Relaxed surfaces of CsCoNi2O6 (P-31m)

Miller indices refer to the conventional cell with roughly a = 4.8 Å, c = 7.1 Å. A slab's termination, or an adsorbate's site, needn't be the most stable one. Unless it was free, the lattice is the bulk crystal's, which may come from another functional.

A (0001) slab (4 Co, 4 Cs, 8 Ni and 24 O atoms), relaxed in r2SCAN+U:
40
Lattice="4.8262 0 0 0 8.3592 0 0 0 30.5486" pbc="T T F"
Cs 4.815 0 8.499
O 3.189 0 10.787
O 0.81 1.4 10.786
O 3.223 2.75 10.759
O 0.769 4.18 10.756
O 3.223 5.609 10.759
O 0.81 6.959 10.786
Ni 2.409 1.398 11.747
Ni 4.817 2.791 11.723
Co 2.404 4.18 11.696
Ni 4.817 5.568 11.723
Ni 2.409 6.961 11.747
Co 4.821 0 11.773
O 1.628 0 12.725
O 3.998 1.426 12.712
O 1.593 2.776 12.684
O 4.038 4.18 12.672
O 1.593 5.583 12.684
O 3.998 6.933 12.712
Cs 4.793 0 15.296
Cs 2.446 4.18 15.253
O 3.241 2.753 17.836
O 0.785 4.18 17.824
O 3.241 5.606 17.836
O 3.201 0 17.877
O 0.82 1.403 17.864
O 0.82 6.956 17.864
Ni 2.423 1.388 18.825
Ni 0.004 2.781 18.802
Co 2.418 4.18 18.775
Ni 0.004 5.578 18.802
Ni 2.423 6.971 18.825
Co 0.009 0 18.852
O 1.645 0 19.792
O 4.016 1.429 19.79
O 1.603 2.779 19.763
O 4.05 4.18 19.762
O 1.603 5.58 19.763
O 4.016 6.93 19.79
Cs 2.425 4.18 22.05

A (0001) slab (2 Co, 2 Cs, 4 Ni and 12 O atoms), relaxed in r2SCAN+U with the first 7 atoms held:
20
Lattice="4.8262 0 0 -2.4131 4.1796 0 0 0 27.9696" pbc="T T F"
Co 0 0 11.732
Ni 2.413 1.393 11.732
Ni 0 2.786 11.732
O 1.634 0 12.695
O -0.817 1.415 12.695
O 1.596 2.765 12.695
Cs 0 0 15.274
Cs 0 0 8.49
O 3.195 0 10.747
O 0.816 1.413 10.747
O -1.597 2.767 10.747
O 3.202 0 17.745
O 0.812 1.406 17.745
O -1.601 2.773 17.745
Co 0 0 18.741
Ni 2.413 1.393 18.71
Ni 0 2.786 18.71
O 1.626 0 19.648
O -0.813 1.408 19.648
O 1.6 2.771 19.648
